Relaxed structures: Pbcn BiVO4(001) on Pnnm RuP2(001)

1 cell of BiVO4(001) on 2 of RuP2(001), with [100] along [100]; the film is strained by +1.8% and −1.2% in the plane and +0.2% along its normal. The learned potential PET-MAD placed the film on the substrate, for up to three pairs of terminations. DFT then relaxed up to 6 Å on each side of the interface, with the rest of the substrate held and the rest of the film rigid, and the same atoms of each slab alone.

The interface (14 Bi, 56 O, 64 P, 32 Ru and 14 V atoms), relaxed in r2SCAN+rVV10:
180
Lattice="5.1046 0 0 0 11.7828 0 0 0 56" pbc="T T F"
P 1.774 5.131 7.447
P 1.774 11.023 7.447
P 3.329 0.757 7.454
Ru 2.552 2.946 7.468
P 3.329 6.649 7.454
Ru 2.552 8.837 7.468
P 0.832 2.203 8.733
P 4.277 3.684 8.732
P 0.832 8.095 8.733
P 4.277 9.575 8.732
Ru 0.004 5.889 8.794
Ru 0.004 11.78 8.794
P 3.375 0.748 10.198
Ru 2.553 2.946 10.216
P 1.733 5.144 10.197
P 3.375 6.64 10.198
Ru 2.553 8.838 10.216
P 1.733 11.035 10.197
Ru 0.003 0 11.623
P 0.828 2.209 11.635
P 4.277 3.681 11.634
Ru 0.003 5.892 11.623
P 0.828 8.101 11.635
P 4.277 9.573 11.634
P 3.38 0.744 13.069
Ru 2.552 2.946 13.069
P 1.724 5.147 13.069
P 3.38 6.636 13.069
Ru 2.552 8.837 13.069
P 1.724 11.039 13.069
Ru 0 0 14.513
P 0.828 2.201 14.513
P 4.277 3.69 14.513
Ru 0 5.891 14.513
P 0.828 8.093 14.513
P 4.277 9.581 14.513
P 3.38 0.744 15.958
Ru 2.552 2.946 15.958
P 1.724 5.147 15.958
P 3.38 6.636 15.958
Ru 2.552 8.837 15.958
P 1.724 11.039 15.958
Ru 0 0 17.402
P 0.828 2.201 17.402
P 4.277 3.69 17.402
Ru 0 5.891 17.402
P 0.828 8.093 17.402
P 4.277 9.581 17.402
P 3.38 0.744 18.847
Ru 2.552 2.946 18.847
P 1.724 5.147 18.847
P 3.38 6.636 18.847
Ru 2.552 8.837 18.847
P 1.724 11.039 18.847
Ru 0 0 20.291
P 0.828 2.201 20.291
P 4.277 3.69 20.291
Ru 0 5.891 20.291
P 0.828 8.093 20.291
P 4.277 9.581 20.291
P 3.38 0.744 21.736
Ru 2.552 2.946 21.736
P 1.724 5.147 21.736
P 3.38 6.636 21.736
Ru 2.552 8.837 21.736
P 1.724 11.039 21.736
Ru 0 0 23.18
P 0.828 2.201 23.18
P 4.277 3.69 23.18
Ru 0 5.891 23.18
P 0.828 8.093 23.18
P 4.277 9.581 23.18
P 3.383 0.745 24.62
Ru 2.552 2.944 24.619
P 1.724 5.143 24.625
P 3.386 6.635 24.631
Ru 2.556 8.83 24.628
P 1.724 11.032 24.619
Ru 0.003 11.778 26.035
P 0.832 2.195 26.072
P 4.278 3.676 26.068
Ru 0.001 5.888 26.072
P 0.834 8.086 26.087
P 4.277 9.567 26.068
P 3.439 0.744 27.538
Ru 2.564 2.943 27.488
P 1.73 5.126 27.502
Ru 2.565 8.819 27.518
P 1.705 11.035 27.514
P 3.45 6.621 27.593
Ru 0.116 5.835 28.92
Ru 0.027 11.735 28.871
P 4.257 3.678 28.985
P 4.214 9.555 29.003
P 0.872 2.204 29.07
P 0.836 8.105 29.061
O 1.563 5.456 30.48
O 3.659 3.53 30.582
O 3.752 9.461 30.657
O 0.275 11.402 30.764
Bi 2.151 7.84 31.401
V 2.421 4.474 31.55
Bi 0.087 1.865 31.676
V 4.81 10.293 31.983
O 1.092 3.742 32.502
O 3.262 5.564 32.495
O 1.244 9.603 32.492
O 4.187 11.492 33.004
O 1.714 1.077 33.108
O 0.625 6.952 33.058
O 3.837 8.997 33.276
O 3.607 3.061 33.359
V 2.401 2.153 34.248
Bi 4.903 4.736 34.177
V 4.997 7.998 34.175
Bi 2.445 10.684 34.323
O 1.06 2.938 35.092
O 1.15 8.79 35.129
O 4.151 6.984 35.199
O 3.129 1.09 35.335
O 1.672 5.659 35.791
O 0.571 11.554 35.797
O 3.669 3.737 35.988
O 3.649 9.659 35.995
Bi 4.951 1.984 36.875
V 2.398 4.604 36.871
Bi 2.398 7.875 36.875
V 4.951 10.493 36.872
O 1.095 3.76 37.743
O 1.156 9.656 37.744
O 3.139 5.601 37.995
O 4.211 11.492 37.995
O 1.655 1.081 38.383
O 0.592 6.976 38.383
O 3.703 2.917 38.636
O 3.643 8.807 38.636
V 2.398 2.076 39.508
Bi 4.951 4.695 39.506
V 4.949 7.968 39.508
Bi 2.397 10.589 39.507
O 1.092 2.919 40.379
O 1.144 8.813 40.381
O 3.139 1.083 40.634
O 4.207 6.968 40.629
O 1.653 5.599 41.016
O 0.588 11.492 41.019
O 3.706 3.764 41.268
O 3.642 9.657 41.27
Bi 4.951 1.984 42.143
V 2.398 4.604 42.139
Bi 2.398 7.875 42.144
V 4.951 10.493 42.141
O 1.095 3.76 43.012
O 1.156 9.656 43.012
O 3.108 5.66 43.222
O 4.242 11.55 43.225
O 1.702 0.994 43.615
O 0.546 6.887 43.614
O 3.644 2.97 43.875
O 3.706 8.858 43.873
V 2.4 2.067 44.695
V 4.949 7.956 44.696
Bi 4.978 4.772 44.827
Bi 2.374 10.667 44.826
O 1.032 2.837 45.563
O 1.21 8.73 45.564
O 3.182 1.076 45.8
O 4.169 6.961 45.799
O 1.53 5.554 46.336
O 0.716 11.447 46.335
O 3.805 3.782 46.684
O 3.548 9.67 46.683
Bi 5.056 2.032 47.288
Bi 2.29 7.925 47.289
V 2.373 4.569 47.491
V 4.977 10.459 47.49
O 1.404 3.355 48.248
O 0.845 9.249 48.252
O 2.903 5.644 48.587
O 4.441 11.533 48.584

The strained slab of Pbcn BiVO4(001) alone (14 Bi, 56 O and 14 V atoms), relaxed in r2SCAN+rVV10:
84
Lattice="5.1046 0 0 0 11.7828 0 0 0 32" pbc="T T F"
O 1.902 5.515 6.926
O 0.397 11.407 6.926
O 3.411 3.234 7.274
O 3.996 9.124 7.275
V 2.436 4.445 8.021
V 4.971 10.336 8.02
Bi 4.863 1.898 8.246
Bi 2.542 7.789 8.247
O 0.995 3.668 8.826
O 1.308 9.562 8.826
O 3.273 5.45 9.178
O 4.132 11.34 9.178
O 1.656 0.971 9.713
O 0.646 6.865 9.713
O 3.789 2.736 9.951
O 3.615 8.627 9.952
Bi 4.937 4.669 10.674
Bi 2.47 10.56 10.674
V 2.421 1.971 10.83
V 4.984 7.863 10.83
O 1.152 2.864 11.625
O 1.148 8.757 11.626
O 3.113 0.894 11.907
O 4.294 6.784 11.906
O 1.722 5.568 12.285
O 0.577 11.459 12.286
O 3.7 3.636 12.473
O 3.709 9.524 12.474
Bi 4.98 1.889 13.373
V 2.427 4.509 13.369
Bi 2.426 7.78 13.373
V 4.98 10.399 13.37
O 1.124 3.666 14.242
O 1.185 9.561 14.242
O 3.168 5.506 14.493
O 4.24 11.397 14.494
O 1.684 0.986 14.882
O 0.62 6.881 14.881
O 3.732 2.822 15.135
O 3.672 8.712 15.134
V 2.426 1.981 16.006
Bi 4.98 4.601 16.005
V 4.978 7.873 16.006
Bi 2.426 10.494 16.005
O 1.121 2.824 16.878
O 1.173 8.718 16.879
O 3.168 0.988 17.132
O 4.236 6.873 17.128
O 1.682 5.504 17.515
O 0.617 11.397 17.517
O 3.734 3.67 17.766
O 3.67 9.562 17.769
Bi 4.98 1.889 18.642
V 2.427 4.509 18.638
Bi 2.426 7.78 18.642
V 4.98 10.399 18.639
O 1.124 3.666 19.51
O 1.185 9.561 19.511
O 3.137 5.565 19.72
O 4.271 11.455 19.723
O 1.731 0.899 20.113
O 0.575 6.793 20.113
O 3.673 2.875 20.373
O 3.735 8.763 20.371
V 2.429 1.972 21.193
V 4.978 7.861 21.194
Bi 5.007 4.678 21.326
Bi 2.403 10.572 21.325
O 1.061 2.743 22.061
O 1.238 8.635 22.063
O 3.211 0.981 22.299
O 4.198 6.867 22.298
O 1.559 5.459 22.834
O 0.744 11.352 22.833
O 3.834 3.687 23.183
O 3.577 9.575 23.182
Bi 5.085 1.937 23.787
Bi 2.319 7.83 23.787
V 2.401 4.474 23.989
V 5.006 10.365 23.988
O 1.433 3.26 24.747
O 0.874 9.154 24.75
O 2.932 5.549 25.086
O 4.469 11.438 25.083
